Relaxed structures from a DFT study of these cases:
- MoO2Cl2 adsorbed on a full inhibitor layer of trimethoxy(propyl)silane (bound by Si(nPr)(OMe)3 + H* → SiC5H13O2* + CH4O; 2.0 per nm²) on amorphous TiO2 with 4.1 OH per nm²
- the reaction O-H* + MoO2Cl2 → O-MoO2Cl* + HCl at a full inhibitor layer of trimethoxy(propyl)silane (bound by Si(nPr)(OMe)3 + H* → SiC5H13O2* + CH4O; 2.0 per nm²) on amorphous TiO2 with 4.1 OH per nm²
- the reaction O-[C5H13O2Si]* + MoO2Cl2 → O-MoOCl2(O[C5H13O2Si])* at a full inhibitor layer of trimethoxy(propyl)silane (bound by Si(nPr)(OMe)3 + H* → SiC5H13O2* + CH4O; 2.0 per nm²) on amorphous TiO2 with 4.1 OH per nm²
- MoO2Cl2 adsorbed on a full inhibitor layer of trimethoxy(propyl)silane (bound by Si(nPr)(OMe)3 + H* → SiC5H13O2* + CH4O; 2.0 per nm²), less one molecule per cell, on amorphous TiO2 with 4.1 OH per nm²
- the reaction O-H* + MoO2Cl2 → O-MoO2Cl* + HCl at a full inhibitor layer of trimethoxy(propyl)silane (bound by Si(nPr)(OMe)3 + H* → SiC5H13O2* + CH4O; 2.0 per nm²), less one molecule per cell, on amorphous TiO2 with 4.1 OH per nm²
- the reaction O-[C5H13O2Si]* + MoO2Cl2 → O-MoOCl2(O[C5H13O2Si])* at a full inhibitor layer of trimethoxy(propyl)silane (bound by Si(nPr)(OMe)3 + H* → SiC5H13O2* + CH4O; 2.0 per nm²), less one molecule per cell, on amorphous TiO2 with 4.1 OH per nm²

They can include metastable forms and reference structures, such as a clean host or a free molecule. Learned potentials proposed many of the starting structures, and made any amorphous part.

A slab (C15Cl2H42MoO83Si3Ti36), relaxed in r2SCAN+rVV10 with the first 47 atoms held:
182
Lattice="13 0 0 -6.5 11.2583 0 0 0 30" pbc="T T F"
O 7.145 3.862 6
O -3.152 5.491 6.403
O 4.19 3.112 6.476
O 3.922 0.177 6.751
Ti 8.773 4.061 6.781
O -2.293 8.465 6.923
O 9.6 2.466 7.042
Ti 5.65 3.967 7.069
Ti -2.344 6.75 7.475
Ti 3.905 1.723 7.724
O 5.365 5.664 7.66
Ti -2.189 10.043 7.885
O -0.652 6.258 7.987
Ti 9.406 1.253 8.396
O 8.118 4.448 8.43
O 4.618 8.38 8.356
O 4.009 11.092 8.418
O 5.609 2.754 8.466
O 7.615 0.843 8.588
O 2.293 1.978 8.579
O -0.467 9.516 8.633
O -3.709 9.711 8.83
Ti 5.281 6.845 9.042
O 4.681 0.531 9.054
O -3.212 6.684 9.059
O 7.301 7.459 9.077
O 1.489 4.777 9.332
O 6.505 10.214 9.357
Ti 4.756 9.804 9.48
Ti 6.247 1.338 9.596
Ti 8.244 5.801 9.605
Ti 0.101 5.889 9.558
Ti -5.105 9.102 9.731
O 9.809 2.031 9.945
O 3.756 6.204 9.909
Ti 1.299 1.832 10.098
Ti 0.307 9.35 10.187
O 2.165 9.78 10.227
O -0.526 1.768 10.281
O 6.402 5.481 10.282
O 0.693 7.411 10.531
Ti 2.87 4.807 10.566
O -1.097 5.112 10.661
O 4.293 3.589 10.766
O 5.373 8.192 10.752
O -0.17 11.157 10.923
O 1.778 0.325 10.963
O 6.782 2.57 11.06
Ti 10.988 1.417 11.203
O 8.891 5.041 11.157
O -1.379 8.984 11.284
O 4.393 10.702 11.316
O 1.81 3.073 11.35
Ti 5.812 4.254 11.437
O -4.363 8.718 11.397
Ti -2.46 4.942 11.827
Ti 2.64 10.132 11.969
O 8.755 0.723 12.143
O 10.692 3.056 12.128
O 1.971 5.531 12.087
Ti 1.51 7.292 12.292
Ti -2.842 8.555 12.32
O 4.722 5.595 12.385
Ti 5.072 7.502 12.367
O 3.116 8.134 12.35
O 0.914 9.354 12.42
O -2.428 6.753 12.528
Ti -0.772 10.424 12.617
Ti 2.098 0.037 12.724
Ti 7.441 1.844 12.675
O -2.722 10.576 12.755
O 6.835 7.048 12.931
O 11.861 1.189 13.085
Ti 1.838 3.325 13.216
O 6.354 3.864 13.305
O -5.759 10.266 13.331
O 6.238 0.745 13.461
O 2.021 1.577 13.626
O 5.342 8.866 13.647
O -2.249 4.733 13.776
O 0.443 6.829 13.818
Ti -1.47 2.983 13.871
O 0.235 3.696 13.944
H 0.197 5.891 13.905
Ti 5.289 10.763 13.891
O -3.783 8.161 14.038
Ti 7.318 8.388 14
O -1.139 9.172 14.014
O 8.387 2.573 14.122
O 3.272 3.93 14.143
O 3.43 10.535 14.081
Ti 4.777 4.891 14.196
Ti -2.947 6.409 14.417
O 4.309 6.59 14.713
H 7.072 0.341 15.006
O 8.526 5.576 15.033
Ti 7.492 4.118 15.065
Ti -0.331 8.179 15.241
O 1.467 8.749 15.188
O 10.784 2.437 15.391
O -1.642 6.828 15.527
O 7.823 0.301 15.626
O 5.863 11.111 15.567
O 5.873 4.614 15.672
O 6.795 7.934 15.676
Ti 9.069 1.828 15.778
Ti 2.613 9.96 15.758
O -4.646 10.402 15.835
Ti 5.065 7.565 16.048
H -2.638 10.023 15.951
H 3.436 1.202 16.147
H 3.176 2.932 16.291
O 4.062 9.003 16.342
H 0.808 2.279 16.359
O 8.164 3.142 16.544
C -3.533 9.838 16.538
Si -5.884 11.113 16.638
H 10.858 0.361 16.695
H -3.679 8.763 16.652
O 9.894 0.382 16.806
C 3.378 2.027 16.861
O -0.587 9.011 16.859
C 0.908 1.592 17.207
H 4.352 2.149 17.333
H -3.414 10.279 17.531
Cl 2.482 5.53 17.696
O 5.084 6.675 17.68
H -2.934 6.874 17.686
O 1.766 9.62 17.798
H 6.691 0.796 17.923
C 2.273 1.817 17.887
H 0.086 1.851 17.887
O 6.77 10.137 17.902
H 7.76 5.766 18.01
H 5.053 0.244 18.093
H 9.805 4.406 18.099
H 7.81 7.497 18.223
Si 0.108 9.662 18.162
C 6.055 0.131 18.519
H 2.517 0.976 18.549
H 2.217 2.698 18.533
O 5.106 4.029 18.639
C -3.298 6.494 18.645
H -0.284 6.88 18.597
H 3.626 9.317 18.615
H -1.677 5.046 18.732
C 8.164 6.554 18.658
C -2.763 5.08 18.843
C 2.672 9.743 18.916
Mo 4.496 5.541 18.98
H 5.358 11.068 19.123
C 6.319 10.548 19.185
H 2.808 10.795 19.169
H -2.891 7.168 19.407
C 0.039 7.344 19.532
O -0.133 8.759 19.49
H 1.084 7.086 19.709
H -5.954 11.207 19.668
H 9.99 4.694 19.834
H 2.268 9.2 19.771
H 6.205 9.654 19.8
C 6.03 0.59 19.987
H 5.988 1.683 20
H 7.662 3.582 19.993
O 5.741 6.26 20.157
H 3.903 0.377 20.313
Si 7.394 6.443 20.332
H -0.568 6.954 20.35
H 6.96 0.31 20.492
C 4.84 0.041 20.765
Cl 3.064 5.291 20.797
H -1.659 10.209 20.774
C 7.51 3.862 21.041
O 7.689 7.824 21.128
H 6.46 3.704 21.299
O 7.885 5.214 21.284
H 8.129 3.222 21.669
H 4.851 0.391 21.799
C 7.326 8.04 22.488
H 6.243 7.961 22.619
H 7.646 9.044 22.763
H 7.816 7.314 23.14

A slab (C10Cl2H30MoO81Si2Ti36), relaxed in r2SCAN+rVV10 with the first 47 atoms held:
162
Lattice="13 0 0 -6.5 11.2583 0 0 0 30" pbc="T T F"
O 7.145 3.862 6
O -3.152 5.491 6.403
O 4.19 3.112 6.476
O 3.922 0.177 6.751
Ti 8.773 4.061 6.781
O -2.293 8.465 6.923
O 9.6 2.466 7.042
Ti 5.65 3.967 7.07
Ti -2.344 6.75 7.475
Ti 3.905 1.723 7.724
O 5.365 5.664 7.66
Ti -2.189 10.043 7.885
O -0.652 6.258 7.987
Ti 9.406 1.253 8.396
O 8.118 4.448 8.43
O 4.618 8.38 8.356
O 4.009 11.092 8.418
O 5.609 2.754 8.466
O 7.615 0.843 8.588
O 2.293 1.978 8.579
O -0.467 9.516 8.633
O -3.709 9.711 8.83
Ti 5.281 6.845 9.042
O 4.681 0.531 9.054
O -3.212 6.684 9.059
O 7.301 7.459 9.077
O 1.489 4.777 9.332
O 6.505 10.214 9.357
Ti 4.756 9.804 9.48
Ti 6.247 1.338 9.596
Ti 8.244 5.801 9.605
Ti 0.101 5.889 9.558
Ti -5.105 9.102 9.731
O 9.809 2.031 9.945
O 3.756 6.204 9.909
Ti 1.299 1.832 10.098
Ti 0.307 9.35 10.187
O 2.165 9.78 10.227
O -0.526 1.768 10.281
O 6.402 5.481 10.282
O 0.693 7.411 10.531
Ti 2.87 4.807 10.566
O -1.097 5.112 10.661
O 4.293 3.589 10.766
O 5.373 8.192 10.752
O -0.17 11.157 10.923
O 1.778 0.325 10.963
O 6.784 2.573 11.063
Ti 10.99 1.42 11.203
O 8.899 5.039 11.154
O 1.813 3.075 11.345
O -1.384 8.977 11.293
O 4.397 10.711 11.299
Ti 5.806 4.257 11.439
O -4.37 8.734 11.401
Ti -2.454 4.947 11.831
Ti 2.663 10.113 11.955
O 8.777 0.704 12.145
O 10.682 3.065 12.14
O 1.981 5.529 12.097
Ti 1.51 7.295 12.283
Ti -2.855 8.57 12.324
O 4.716 5.609 12.375
Ti 5.08 7.528 12.38
O 3.124 8.148 12.355
O 0.926 9.341 12.406
O -2.473 6.757 12.533
Ti 2.12 0.037 12.724
Ti 7.446 1.804 12.651
Ti -0.751 10.373 12.656
O -2.711 10.555 12.789
O 6.824 7.059 12.965
O 11.911 1.206 13.069
Ti 1.86 3.33 13.212
O 6.299 3.86 13.314
O -5.704 10.28 13.403
O 6.261 0.71 13.477
O 2.069 1.582 13.619
O 5.372 8.917 13.625
O -2.184 4.778 13.792
O 0.384 6.862 13.761
Ti -1.444 2.998 13.855
O 0.266 3.703 13.942
Ti 5.356 10.807 13.926
H 0.302 5.913 13.958
O -1.094 9.119 14.031
O 8.38 2.592 14.071
O -3.786 8.16 14.06
Ti 7.286 8.377 14.077
O 3.499 10.587 14.118
O 3.259 3.938 14.19
Ti 4.74 4.932 14.184
Ti -2.986 6.42 14.398
O 4.256 6.628 14.684
O 8.476 5.593 14.85
H 7.124 0.356 14.971
Ti 7.438 4.128 14.999
O 1.507 8.875 15.137
O 10.791 2.453 15.35
Ti -0.18 8.23 15.318
O 7.863 0.348 15.609
O 5.916 11.168 15.602
Ti 9.062 1.88 15.746
O 5.853 4.683 15.665
O -1.738 6.882 15.69
O 6.731 7.87 15.714
Ti 2.712 10.042 15.782
H 0.979 2.38 15.948
O -4.66 10.35 15.936
H -2.6 10.403 16.026
Ti 4.99 7.484 16.131
O 4.056 8.999 16.406
H 3.295 1.657 16.5
O 8.085 3.166 16.47
Si 0.703 0.045 16.635
H -3.349 8.895 16.58
C -3.438 9.981 16.58
H 10.896 0.479 16.737
H 2.761 4.108 16.736
Cl 0.776 6.293 16.744
O 9.927 0.459 16.792
C 1.172 1.818 16.865
O -0.558 9.147 16.857
O -2.75 4.817 17.044
H 5.965 0.9 17.246
C 2.633 2.02 17.294
Mo -1.583 5.941 17.501
H 0.501 2.238 17.624
C 2.96 3.474 17.602
H -3.402 10.331 17.616
H 5.135 5.621 17.667
O 4.846 6.542 17.665
O 1.781 9.8 17.788
H 4.013 3.584 17.871
H 7.405 8.765 18.011
Si 0.124 9.949 18.096
O -6.194 10.766 18.116
C 6.063 0.445 18.235
H 2.846 1.409 18.178
H 6.36 3.217 18.332
H 2.354 3.85 18.429
O -2.344 7.115 18.433
H 5.739 9.048 18.56
C 6.763 9.427 18.596
H 5.055 0.419 18.667
H 7.979 1.342 18.689
H 3.504 10.439 18.734
H 3.123 8.705 18.923
C 2.711 9.714 18.895
C 6.974 1.304 19.123
Cl -0.539 4.674 19.125
C 6.446 2.721 19.301
H 0.808 7.462 19.392
O -0.164 9.31 19.556
H 7.099 9.428 19.633
H 5.46 2.711 19.772
H 2.195 9.937 19.827
H 7.114 3.321 19.923
H 7.081 0.827 20.103
C 0.22 8.054 20.098
H -0.675 7.495 20.366
H 0.817 8.224 20.996

A slab (C10Cl2H30MoO81Si2Ti36), relaxed in r2SCAN+rVV10 with the first 47 atoms held:
162
Lattice="13 0 0 -6.5 11.2583 0 0 0 30" pbc="T T F"
O 7.145 3.862 6
O -3.152 5.491 6.403
O 4.19 3.112 6.476
O 3.922 0.177 6.751
Ti 8.773 4.061 6.781
O -2.293 8.465 6.923
O 9.6 2.466 7.042
Ti 5.65 3.967 7.07
Ti -2.344 6.75 7.475
Ti 3.905 1.723 7.724
O 5.365 5.664 7.66
Ti -2.189 10.043 7.885
O -0.652 6.258 7.987
Ti 9.406 1.253 8.396
O 8.118 4.448 8.43
O 4.618 8.38 8.356
O 4.009 11.092 8.418
O 5.609 2.754 8.466
O 7.615 0.843 8.588
O 2.293 1.978 8.579
O -0.467 9.516 8.633
O -3.709 9.711 8.83
Ti 5.281 6.845 9.042
O 4.681 0.531 9.054
O -3.212 6.684 9.059
O 7.301 7.459 9.077
O 1.489 4.777 9.332
O 6.505 10.214 9.357
Ti 4.756 9.804 9.48
Ti 6.247 1.338 9.596
Ti 8.244 5.801 9.605
Ti 0.101 5.889 9.558
Ti -5.105 9.102 9.731
O 9.809 2.031 9.945
O 3.756 6.204 9.909
Ti 1.299 1.832 10.098
Ti 0.307 9.35 10.187
O 2.165 9.78 10.227
O -0.526 1.768 10.281
O 6.402 5.481 10.282
O 0.693 7.411 10.531
Ti 2.87 4.807 10.566
O -1.097 5.112 10.661
O 4.293 3.589 10.766
O 5.373 8.192 10.752
O -0.17 11.157 10.923
O 1.778 0.325 10.963
O 6.779 2.568 11.074
Ti 10.99 1.422 11.205
O 8.896 5.034 11.153
O 1.813 3.076 11.343
O -1.395 8.982 11.26
O 4.391 10.713 11.3
Ti 5.806 4.259 11.442
O -4.364 8.753 11.405
Ti -2.458 4.949 11.83
Ti 2.66 10.113 11.955
O 10.684 3.067 12.139
O 1.982 5.528 12.097
O 8.77 0.707 12.15
Ti 1.507 7.29 12.28
Ti -2.837 8.573 12.324
O 4.711 5.604 12.375
Ti 5.077 7.525 12.38
O 3.118 8.151 12.356
O 0.916 9.343 12.397
O -2.479 6.758 12.526
Ti -0.756 10.387 12.634
Ti 2.114 0.034 12.723
Ti 7.447 1.809 12.666
O -2.706 10.578 12.777
O 6.815 7.056 12.967
O 11.901 1.207 13.074
Ti 1.857 3.332 13.21
O 6.312 3.874 13.32
O -5.719 10.286 13.404
O 6.264 0.701 13.484
O 2.058 1.583 13.612
O 5.356 8.921 13.62
O -2.21 4.773 13.794
O 0.386 6.836 13.755
Ti -1.452 3.005 13.86
O 0.259 3.71 13.933
O -1.147 9.059 13.95
Ti 5.342 10.811 13.932
H 0.311 5.888 13.961
O 8.366 2.585 14.102
O -3.803 8.164 14.056
Ti 7.281 8.388 14.066
O 3.48 10.595 14.127
O 3.26 3.936 14.191
Ti 4.747 4.923 14.188
Ti -2.997 6.429 14.4
O 4.269 6.62 14.686
O 8.486 5.601 14.914
H 7.112 0.372 14.995
Ti 7.448 4.129 15.028
O 1.465 8.904 15.095
Ti -0.21 8.223 15.258
O 10.787 2.43 15.35
O 7.84 0.362 15.645
O 5.897 11.175 15.609
O 5.849 4.653 15.679
O -1.757 6.878 15.682
O 6.728 7.904 15.71
Ti 9.067 1.88 15.777
Ti 2.679 10.045 15.777
H 1.048 2.396 15.937
O -4.659 10.427 15.916
H -2.601 10.543 15.987
Ti 4.987 7.505 16.121
O 4.026 9.003 16.398
O 8.126 3.195 16.503
H -3.301 8.998 16.502
C -3.421 10.079 16.536
Si 0.684 0.079 16.636
O 9.899 0.441 16.828
H 10.869 0.447 16.796
H 3.265 1.664 16.834
H 2.785 4.117 16.845
Cl 0.758 6.388 16.781
O -0.639 9.187 16.756
C 1.112 1.86 16.888
O -2.387 4.674 17.209
H 5.925 0.836 17.341
C 2.502 2.075 17.506
H 0.344 2.303 17.536
H 5.171 5.63 17.621
Mo -1.598 6.108 17.588
O 4.868 6.548 17.646
H -3.385 10.401 17.581
C 2.806 3.542 17.774
O 1.717 9.733 17.774
H 7.442 8.783 17.974
Si 0.066 9.852 18.055
O -6.185 10.775 18.115
H 3.793 3.663 18.227
O -2.75 7.168 18.216
C 6.019 0.343 18.314
H 2.577 1.509 18.442
H 2.068 3.983 18.448
H 6.373 3.103 18.46
H 5.782 9.036 18.559
C 6.802 9.429 18.579
H 5.007 0.33 18.74
H 7.952 1.189 18.782
H 3.029 8.513 18.815
H 3.432 10.257 18.799
C 2.631 9.525 18.881
C 6.948 1.165 19.218
C 6.445 2.588 19.421
O -0.179 8.932 19.374
Cl -0.538 5.483 19.533
H 7.158 9.422 19.61
H -2.213 9.012 19.827
H 2.101 9.649 19.823
H 5.454 2.588 19.883
H 7.117 3.165 20.059
H 7.055 0.671 20.191
C -1.237 9.089 20.313
H -1.16 10.05 20.829
H -1.15 8.284 21.042

A slab (C10H30O79Si2Ti36), relaxed in r2SCAN+rVV10 with the first 47 atoms held:
157
Lattice="13 0 0 -6.5 11.2583 0 0 0 30" pbc="T T F"
O 7.145 3.862 6
O -3.152 5.491 6.403
O 4.19 3.112 6.476
O 3.922 0.177 6.751
Ti 8.773 4.061 6.781
O -2.293 8.465 6.923
O 9.6 2.466 7.042
Ti 5.65 3.967 7.07
Ti -2.344 6.75 7.475
Ti 3.905 1.723 7.724
O 5.365 5.664 7.66
Ti -2.189 10.043 7.885
O -0.652 6.258 7.987
Ti 9.406 1.253 8.396
O 8.118 4.448 8.43
O 4.618 8.38 8.356
O 4.009 11.092 8.418
O 5.609 2.754 8.466
O 7.615 0.843 8.588
O 2.293 1.978 8.579
O -0.467 9.516 8.633
O -3.709 9.711 8.83
Ti 5.281 6.845 9.042
O 4.681 0.531 9.054
O -3.212 6.684 9.059
O 7.301 7.459 9.077
O 1.489 4.777 9.332
O 6.505 10.214 9.357
Ti 4.756 9.804 9.48
Ti 6.247 1.338 9.596
Ti 8.244 5.801 9.605
Ti 0.101 5.889 9.558
Ti -5.105 9.102 9.731
O 9.809 2.031 9.945
O 3.756 6.204 9.909
Ti 1.299 1.832 10.098
Ti 0.307 9.35 10.187
O 2.165 9.78 10.227
O -0.526 1.768 10.281
O 6.402 5.481 10.282
O 0.693 7.411 10.531
Ti 2.87 4.807 10.566
O -1.097 5.112 10.661
O 4.293 3.589 10.766
O 5.373 8.192 10.752
O -0.17 11.157 10.923
O 1.778 0.325 10.963
O 6.783 2.569 11.063
Ti 10.988 1.416 11.202
O 8.89 5.043 11.158
O 1.816 3.075 11.343
O -1.384 8.989 11.283
O 4.389 10.706 11.305
Ti 5.811 4.256 11.44
O -4.364 8.729 11.401
Ti -2.461 4.95 11.828
Ti 2.646 10.127 11.967
O 8.76 0.718 12.149
O 10.691 3.06 12.124
O 1.974 5.525 12.095
Ti 1.51 7.293 12.293
Ti -2.846 8.567 12.329
O 4.717 5.586 12.387
Ti 5.079 7.503 12.372
O 3.114 8.133 12.354
O 0.915 9.354 12.421
O -2.434 6.762 12.528
Ti -0.772 10.429 12.61
Ti 2.098 0.043 12.727
Ti 7.449 1.845 12.674
O -2.72 10.594 12.753
O 6.825 7.039 12.954
O 11.869 1.19 13.085
Ti 1.851 3.346 13.205
O 6.356 3.866 13.309
O -5.738 10.276 13.378
O 6.25 0.745 13.465
O 2.026 1.594 13.614
O 5.351 8.889 13.619
O -2.247 4.743 13.775
O 0.45 6.84 13.827
Ti -1.463 2.995 13.857
O 0.241 3.719 13.912
H 0.193 5.905 13.905
Ti 5.309 10.777 13.915
O -3.79 8.171 14.048
Ti 7.298 8.38 14.037
O -1.156 9.167 13.994
O 8.4 2.58 14.115
O 3.45 10.535 14.101
O 3.274 3.923 14.18
Ti 4.778 4.889 14.2
Ti -2.952 6.422 14.416
O 4.311 6.582 14.709
H 7.109 0.351 14.977
O 8.514 5.586 15.012
Ti 7.502 4.118 15.057
Ti -0.346 8.201 15.239
O 1.453 8.77 15.218
O 10.805 2.446 15.38
O -1.651 6.847 15.532
O 7.842 0.319 15.62
O 5.884 11.139 15.592
O 5.873 4.583 15.69
O 6.764 7.933 15.696
Ti 9.092 1.837 15.774
Ti 2.632 9.971 15.771
H 0.818 2.445 15.9
O -4.632 10.487 15.88
H -2.577 10.586 16.021
Ti 5.024 7.522 16.11
O 4.032 8.986 16.408
H 3.171 1.91 16.47
O 8.193 3.16 16.53
H -3.302 9.039 16.485
C -3.419 10.121 16.534
Si 0.679 0.104 16.593
H 10.878 0.37 16.745
H 2.435 4.309 16.697
O 9.909 0.397 16.806
C 1.04 1.902 16.821
O -0.642 9.065 16.836
H 5.835 0.738 17.259
C 2.476 2.216 17.261
H 5.317 5.648 17.547
H 0.331 2.279 17.569
C 2.676 3.695 17.568
O 4.971 6.548 17.634
H -3.416 10.432 17.584
O 1.725 9.745 17.806
H 3.709 3.906 17.851
H 7.393 8.801 17.96
H 2.735 1.626 18.147
Si 0.073 9.814 18.073
O -6.146 10.817 18.091
H 6.171 3.065 18.245
C 5.964 0.296 18.253
H 2.031 4.014 18.39
H 5.734 9.126 18.505
C 6.769 9.474 18.552
H 4.957 0.255 18.691
H 7.853 1.258 18.67
H 3.397 10.395 18.824
H 3.107 8.632 18.873
C 2.644 9.617 18.92
C 6.851 1.207 19.109
H -1.979 8.072 19.109
C 6.276 2.612 19.233
O -0.133 8.971 19.457
H 7.096 9.452 19.592
H 5.289 2.588 19.702
H 6.921 3.26 19.831
C -1.43 8.591 19.901
H 2.102 9.724 19.857
H 6.979 0.77 20.106
H -2.007 9.463 20.225
H -1.311 7.918 20.749

A slab (C10H30O79Si2Ti36), relaxed in r2SCAN+rVV10 with the first 47 atoms held:
157
Lattice="13 0 0 -6.5 11.2583 0 0 0 30" pbc="T T F"
O 7.145 3.862 6
O -3.152 5.491 6.403
O 4.19 3.112 6.476
O 3.922 0.177 6.751
Ti 8.773 4.061 6.781
O -2.293 8.465 6.923
O 9.6 2.466 7.042
Ti 5.65 3.967 7.07
Ti -2.344 6.75 7.475
Ti 3.905 1.723 7.724
O 5.365 5.664 7.66
Ti -2.189 10.043 7.885
O -0.652 6.258 7.987
Ti 9.406 1.253 8.396
O 8.118 4.448 8.43
O 4.618 8.38 8.356
O 4.009 11.092 8.418
O 5.609 2.754 8.466
O 7.615 0.843 8.588
O 2.293 1.978 8.579
O -0.467 9.516 8.633
O -3.709 9.711 8.83
Ti 5.281 6.845 9.042
O 4.681 0.531 9.054
O -3.212 6.684 9.059
O 7.301 7.459 9.077
O 1.489 4.777 9.332
O 6.505 10.214 9.357
Ti 4.756 9.804 9.48
Ti 6.247 1.338 9.596
Ti 8.244 5.801 9.605
Ti 0.101 5.889 9.558
Ti -5.105 9.102 9.731
O 9.809 2.031 9.945
O 3.756 6.204 9.909
Ti 1.299 1.832 10.098
Ti 0.307 9.35 10.187
O 2.165 9.78 10.227
O -0.526 1.768 10.281
O 6.402 5.481 10.282
O 0.693 7.411 10.531
Ti 2.87 4.807 10.566
O -1.097 5.112 10.661
O 4.293 3.589 10.766
O 5.373 8.192 10.752
O -0.17 11.157 10.923
O 1.778 0.325 10.963
O 6.782 2.57 11.061
Ti 10.989 1.417 11.202
O 8.89 5.045 11.159
O 1.816 3.076 11.343
O -1.383 8.988 11.288
O 4.389 10.707 11.307
Ti 5.812 4.256 11.439
O -4.366 8.721 11.398
Ti -2.461 4.95 11.829
Ti 2.644 10.13 11.967
O 8.758 0.718 12.15
O 10.689 3.06 12.125
O 1.975 5.524 12.096
Ti 1.512 7.294 12.292
Ti -2.851 8.565 12.327
O 4.719 5.588 12.388
Ti 5.078 7.505 12.372
O 3.116 8.133 12.354
O 0.916 9.352 12.42
O -2.432 6.762 12.53
Ti -0.774 10.426 12.612
Ti 2.098 0.047 12.728
Ti 7.444 1.845 12.674
O -2.723 10.587 12.756
O 6.826 7.041 12.955
O 11.871 1.192 13.083
Ti 1.851 3.35 13.205
O 6.357 3.864 13.308
O -5.738 10.276 13.372
O 6.244 0.746 13.464
O 2.028 1.597 13.615
O 5.353 8.889 13.622
O -2.244 4.744 13.776
O 0.447 6.839 13.821
Ti -1.463 2.994 13.857
O 0.242 3.719 13.913
H 0.187 5.904 13.897
Ti 5.308 10.778 13.915
O -3.788 8.171 14.048
Ti 7.298 8.381 14.038
O -1.146 9.179 14.007
O 8.398 2.577 14.115
O 3.449 10.54 14.101
O 3.275 3.924 14.181
Ti 4.779 4.891 14.2
Ti -2.947 6.424 14.418
O 4.308 6.583 14.711
H 7.104 0.346 14.984
O 8.52 5.585 15.011
Ti 7.504 4.119 15.056
Ti -0.336 8.199 15.239
O 1.465 8.758 15.21
O 10.803 2.444 15.379
O -1.644 6.846 15.533
O 7.836 0.314 15.627
O 5.89 11.141 15.588
O 5.877 4.591 15.689
O 6.765 7.927 15.697
Ti 9.089 1.834 15.772
Ti 2.633 9.966 15.771
H 0.779 2.458 15.915
O -4.626 10.487 15.871
H -2.57 10.598 15.994
Ti 5.026 7.521 16.111
H 3.157 1.947 16.36
O 4.04 8.991 16.403
O 8.194 3.16 16.529
H -3.282 9.049 16.472
C -3.404 10.131 16.518
Si 0.687 0.105 16.586
H 10.876 0.368 16.746
H 2.392 4.332 16.696
O 9.907 0.394 16.804
C 1.048 1.903 16.817
O -0.614 9.049 16.844
C 2.501 2.224 17.193
H 5.795 0.692 17.355
C 2.7 3.696 17.53
H 0.372 2.264 17.602
H 5.321 5.665 17.582
O 4.958 6.559 17.645
H -3.393 10.446 17.566
H 3.747 3.914 17.748
O 1.734 9.713 17.797
H 7.414 8.806 17.937
H 2.813 1.615 18.049
Si 0.074 9.786 18.103
O -6.137 10.818 18.084
H 6.178 3.021 18.249
C 5.979 0.26 18.345
H 2.109 3.98 18.404
H 5.767 9.118 18.522
C 6.8 9.474 18.545
H 7.883 1.234 18.656
H 5.001 0.204 18.838
H -0.596 7.038 18.784
H 3.205 8.709 18.847
H 3.346 10.487 18.834
C 2.657 9.649 18.909
C 6.901 1.191 19.139
C 6.327 2.599 19.245
H 1.034 7.28 19.46
O -0.202 8.96 19.481
C -0.022 7.55 19.562
H 7.154 9.452 19.576
H 5.361 2.586 19.758
H 6.995 3.266 19.793
H 2.105 9.698 19.848
H 7.068 0.782 20.141
H -0.376 7.221 20.538
